Relaxed structures from a DFT study of CH3C(O)CHC(CH2)O adsorbed on Ni(111)

They can include metastable forms and reference structures, such as a clean host or a free molecule. Learned potentials proposed many of the starting structures, and made any amorphous part.

A slab (C5H6Ni64O2, net moment 39.5 μB), relaxed in rev-vdW-DF2 with the first 32 atoms held:
77
Lattice="9.8909 0 0 -4.9455 8.5658 0 0 0 22.5" pbc="T T F"
Ni 0 0 6
Ni 2.473 0 6
Ni 4.946 0 6
Ni 7.418 0 6
Ni -1.236 2.141 6
Ni 1.236 2.141 6
Ni 3.709 2.141 6
Ni 6.182 2.141 6
Ni -2.473 4.283 6
Ni 0 4.283 6
Ni 2.473 4.283 6
Ni 4.946 4.283 6
Ni -3.709 6.424 6
Ni -1.236 6.424 6
Ni 1.236 6.424 6
Ni 3.709 6.424 6
Ni 0 1.428 8.019
Ni 2.473 1.428 8.019
Ni 4.946 1.428 8.019
Ni 7.418 1.428 8.019
Ni -1.236 3.569 8.019
Ni 1.236 3.569 8.019
Ni 3.709 3.569 8.019
Ni 6.182 3.569 8.019
Ni -2.473 5.71 8.019
Ni 0 5.71 8.019
Ni 2.473 5.71 8.019
Ni 4.946 5.71 8.019
Ni -3.709 7.852 8.019
Ni -1.236 7.852 8.019
Ni 1.236 7.852 8.019
Ni 3.709 7.852 8.019
Ni 1.231 0.714 10.013
Ni 3.716 0.714 10.029
Ni 0 2.847 10.04
Ni 4.947 2.848 10.022
Ni 7.442 2.844 10.028
Ni -1.23 4.99 10.021
Ni 1.25 4.999 10.019
Ni 3.722 4.99 10.037
Ni 6.186 4.981 10.024
Ni -2.468 7.128 10.014
Ni 4.944 7.132 10.017
Ni 0.008 7.155 10.047
Ni 6.189 0.719 10.062
Ni 8.638 0.715 10.063
Ni 2.496 2.844 10.055
Ni 2.478 7.163 10.058
Ni 1.25 2.138 12.007
Ni 6.219 2.217 12.006
Ni -2.446 4.315 12.018
Ni 0.025 4.305 12.009
Ni 2.473 4.282 12.024
Ni 4.938 4.298 12.049
Ni -1.247 6.401 12.013
Ni 1.242 6.407 12.018
Ni 3.712 6.41 12.02
Ni 6.179 6.413 12.015
Ni -2.526 8.522 11.987
Ni 4.958 8.529 11.992
Ni 3.667 2.112 12.105
Ni -1.172 2.161 12.115
Ni -0.067 8.513 12.071
Ni 2.466 8.55 12.2
O 4.522 1.133 13.662
C 5.791 1.58 13.86
C 6.017 3.002 13.902
O 8.766 1.852 14.025
C 6.774 0.52 14.123
H 5.121 3.589 14.162
C 8.17 0.742 14.343
H 6.948 3.355 14.354
H 1.395 8.185 14.57
H 5.044 8.235 14.77
H 3.546 7.327 15.175
C 4.017 8.319 15.156
H 9.025 0.137 16.189

A slab (C5H6Ni64O2, net moment 39.5 μB), relaxed in rev-vdW-DF2 with the first 32 atoms held:
77
Lattice="9.8909 0 0 -4.9455 8.5658 0 0 0 22.5" pbc="T T F"
Ni 0 0 6
Ni 2.473 0 6
Ni 4.946 0 6
Ni 7.418 0 6
Ni -1.236 2.141 6
Ni 1.236 2.141 6
Ni 3.709 2.141 6
Ni 6.182 2.141 6
Ni -2.473 4.283 6
Ni 0 4.283 6
Ni 2.473 4.283 6
Ni 4.946 4.283 6
Ni -3.709 6.424 6
Ni -1.236 6.424 6
Ni 1.236 6.424 6
Ni 3.709 6.424 6
Ni 0 1.428 8.019
Ni 2.473 1.428 8.019
Ni 4.946 1.428 8.019
Ni 7.418 1.428 8.019
Ni -1.236 3.569 8.019
Ni 1.236 3.569 8.019
Ni 3.709 3.569 8.019
Ni 6.182 3.569 8.019
Ni -2.473 5.71 8.019
Ni 0 5.71 8.019
Ni 2.473 5.71 8.019
Ni 4.946 5.71 8.019
Ni -3.709 7.852 8.019
Ni -1.236 7.852 8.019
Ni 1.236 7.852 8.019
Ni 3.709 7.852 8.019
Ni 1.243 0.716 10.011
Ni 3.72 0.717 10.022
Ni 6.188 0.702 10.01
Ni 8.655 0.712 10.011
Ni 4.956 2.847 9.995
Ni 0.003 2.858 10.015
Ni 2.484 2.864 10.032
Ni 7.421 2.874 10.034
Ni 1.252 4.99 10.041
Ni 3.716 4.998 10.029
Ni -0.016 7.116 10.05
Ni 2.496 7.123 10.05
Ni -1.249 4.989 10.062
Ni 6.186 4.998 10.062
Ni -2.483 7.122 10.065
Ni 4.969 7.124 10.068
Ni 4.96 0.009 12.011
Ni 7.415 0.015 12.014
Ni -0.006 0.086 11.995
Ni 2.484 0.079 11.991
Ni -1.224 2.14 12.008
Ni 3.711 2.123 12.033
Ni 6.205 2.086 11.987
Ni 1.23 2.157 12.015
Ni 4.944 4.214 11.991
Ni 0.027 4.269 12.003
Ni 1.238 6.435 12.015
Ni 2.472 4.275 12.088
Ni -1.207 6.446 12.105
Ni 3.69 6.493 12.091
Ni 7.425 4.212 12.172
Ni -3.705 6.564 12.183
O 4.79 6.142 13.712
O -2.313 6.267 13.712
C 3.786 3.945 13.803
C 4.955 4.816 13.851
C 6.288 4.244 14.037
H 2.845 4.451 14.112
C -2.367 4.974 14.089
H 3.896 2.958 14.274
H 6.309 3.247 14.486
H -0.279 4.835 14.597
C -1.254 4.503 14.985
H -1.252 3.409 15.082
H -1.393 4.95 15.985

A slab (C5H6Ni64O2, net moment 39.4 μB), relaxed in rev-vdW-DF2 with the first 32 atoms held:
77
Lattice="9.8909 0 0 -4.9455 8.5658 0 0 0 22.5" pbc="T T F"
Ni 0 0 6
Ni 2.473 0 6
Ni 4.946 0 6
Ni 7.418 0 6
Ni -1.236 2.141 6
Ni 1.236 2.141 6
Ni 3.709 2.141 6
Ni 6.182 2.141 6
Ni -2.473 4.283 6
Ni 0 4.283 6
Ni 2.473 4.283 6
Ni 4.946 4.283 6
Ni -3.709 6.424 6
Ni -1.236 6.424 6
Ni 1.236 6.424 6
Ni 3.709 6.424 6
Ni 0 1.428 8.019
Ni 2.473 1.428 8.019
Ni 4.946 1.428 8.019
Ni 7.418 1.428 8.019
Ni -1.236 3.569 8.019
Ni 1.236 3.569 8.019
Ni 3.709 3.569 8.019
Ni 6.182 3.569 8.019
Ni -2.473 5.71 8.019
Ni 0 5.71 8.019
Ni 2.473 5.71 8.019
Ni 4.946 5.71 8.019
Ni -3.709 7.852 8.019
Ni -1.236 7.852 8.019
Ni 1.236 7.852 8.019
Ni 3.709 7.852 8.019
Ni 1.249 0.717 10.031
Ni 6.199 0.694 10.047
Ni 0.003 2.847 10.018
Ni 4.952 2.845 10.029
Ni 7.419 2.841 10.017
Ni -1.234 4.994 10.015
Ni 1.252 4.997 10.049
Ni 3.716 4.992 10.014
Ni 6.184 4.998 10.022
Ni -2.475 7.136 10.046
Ni 2.48 7.138 10.034
Ni 4.969 7.151 9.995
Ni 3.697 0.697 10.063
Ni 8.664 0.694 10.059
Ni 2.486 2.882 10.065
Ni 0.025 7.124 10.056
Ni 3.791 6.436 11.94
Ni 0.013 0.079 12.041
Ni 3.714 2.136 12.035
Ni 6.185 2.122 12.024
Ni 1.245 2.192 12.005
Ni 8.641 2.156 12.014
Ni 4.968 4.227 12.01
Ni -0.039 4.26 12.007
Ni 7.427 4.253 12.008
Ni -1.234 6.403 12.005
Ni -0.012 8.562 12.024
Ni 2.469 0.002 12.126
Ni 2.475 4.289 12.148
Ni 1.191 6.4 12.1
Ni 6.218 6.351 12.09
Ni 7.425 0.001 12.152
O 2.221 5.657 13.699
O -3.993 8.16 13.712
C 3.206 6.588 13.838
C 4.588 6.094 13.867
C 5.829 6.854 14.023
C 2.802 7.969 14.046
H 4.662 5.053 14.214
H 8.504 0.055 14.494
H 1.808 8.062 14.504
H -2.037 6.766 14.752
H -2.979 5.267 15.021
C -3.029 6.364 15.004
H -3.3 6.72 16.015

A slab (C5H6Ni64O2, net moment 39.3 μB), relaxed in rev-vdW-DF2 with the first 32 atoms held:
77
Lattice="9.8909 0 0 -4.9455 8.5658 0 0 0 22.5" pbc="T T F"
Ni 0 0 6
Ni 2.473 0 6
Ni 4.946 0 6
Ni 7.418 0 6
Ni -1.236 2.141 6
Ni 1.236 2.141 6
Ni 3.709 2.141 6
Ni 6.182 2.141 6
Ni -2.473 4.283 6
Ni 0 4.283 6
Ni 2.473 4.283 6
Ni 4.946 4.283 6
Ni -3.709 6.424 6
Ni -1.236 6.424 6
Ni 1.236 6.424 6
Ni 3.709 6.424 6
Ni 0 1.428 8.019
Ni 2.473 1.428 8.019
Ni 4.946 1.428 8.019
Ni 7.418 1.428 8.019
Ni -1.236 3.569 8.019
Ni 1.236 3.569 8.019
Ni 3.709 3.569 8.019
Ni 6.182 3.569 8.019
Ni -2.473 5.71 8.019
Ni 0 5.71 8.019
Ni 2.473 5.71 8.019
Ni 4.946 5.71 8.019
Ni -3.709 7.852 8.019
Ni -1.236 7.852 8.019
Ni 1.236 7.852 8.019
Ni 3.709 7.852 8.019
Ni 1.25 0.713 10.031
Ni 6.185 0.713 10.014
Ni 8.682 0.72 9.996
Ni 0.002 2.844 10.047
Ni 7.426 2.846 10.023
Ni 4.945 2.857 10.029
Ni -1.232 4.99 10.015
Ni 3.707 5.014 10.047
Ni 6.177 4.993 10.017
Ni -2.473 7.135 10.019
Ni 0.013 7.143 10.048
Ni 2.481 7.137 10.034
Ni 3.743 0.702 10.066
Ni 2.459 2.845 10.061
Ni 1.242 5.016 10.055
Ni 4.938 7.146 10.06
Ni 7.476 0.045 11.938
Ni 3.713 2.139 12.034
Ni 6.149 2.176 12.011
Ni -0.01 4.282 12.005
Ni 2.47 4.266 12.024
Ni 4.936 4.285 12.024
Ni 7.405 4.291 12.01
Ni -1.27 6.39 12.006
Ni 6.196 6.392 12.014
Ni -4.86 8.527 12.043
Ni -2.419 8.537 12.006
Ni 1.248 2.125 12.118
Ni 8.616 2.191 12.095
Ni 1.2 6.386 12.1
Ni 0.009 8.552 12.146
Ni 3.721 6.419 12.163
O 0.121 1.003 13.722
O 1.051 7.668 13.697
C 2.35 8.05 13.837
C 7.569 0.927 13.863
C 8.854 1.605 14.034
C 3.338 7.004 14.05
H 6.706 1.519 14.205
H 2.915 6.102 14.512
H 4.283 7.329 14.498
H -0.082 3.388 14.772
C -0.936 2.741 15.018
H -1.853 3.344 15.033
H -0.773 2.322 16.028
